Relaxed crystal structures

HfMnCo (Imma), relaxed in r2SCAN:
{"group": "Imma", "cell": {"a": 4.956, "b": 5.165, "c": 6.885}, "sites": [["Hf", "4e", 0, 0.25, 0.3805], ["Mn", "4a", 0, 0, 0], ["Co", "4d", 0.25, 0.25, 0.75]]}

MnPtZn (P63/mmc), relaxed in r2SCAN:
{"group": "P6_3/mmc", "cell": {"a": 4.348, "c": 5.406}, "sites": [["Mn", "2a", 0, 0, 0], ["Pt", "2d", "1/3", "2/3", 0.75], ["Zn", "2c", "1/3", "2/3", 0.25]]}

HfMnFe (Imma), relaxed in r2SCAN:
{"group": "Imma", "cell": {"a": 4.915, "b": 5.094, "c": 7.004}, "sites": [["Hf", "4e", 0, 0.25, 0.3763], ["Mn", "4a", 0, 0, 0], ["Fe", "4d", 0.25, 0.25, 0.75]]}

WMnFe (Imma), relaxed in r2SCAN:
{"group": "Imma", "cell": {"a": 4.728, "b": 4.798, "c": 6.768}, "sites": [["W", "4e", 0, 0.25, 0.3744], ["Mn", "4a", 0, 0, 0], ["Fe", "4d", 0.25, 0.25, 0.75]]}

MnIrGe (P63/mmc), relaxed in r2SCAN:
{"group": "P6_3/mmc", "cell": {"a": 4.256, "c": 5.611}, "sites": [["Mn", "2a", 0, 0, 0], ["Ir", "2d", "1/3", "2/3", 0.75], ["Ge", "2c", "1/3", "2/3", 0.25]]}

MnCoPt (Imm2), relaxed in r2SCAN:
{"group": "Imm2", "cell": {"a": 2.831, "b": 3.453, "c": 8.401}, "sites": [["Mn", "2a", 0, 0, 0], ["Pt", "2a", 0, 0, 0.3225], ["Co", "2a", 0, 0, 0.662]]}
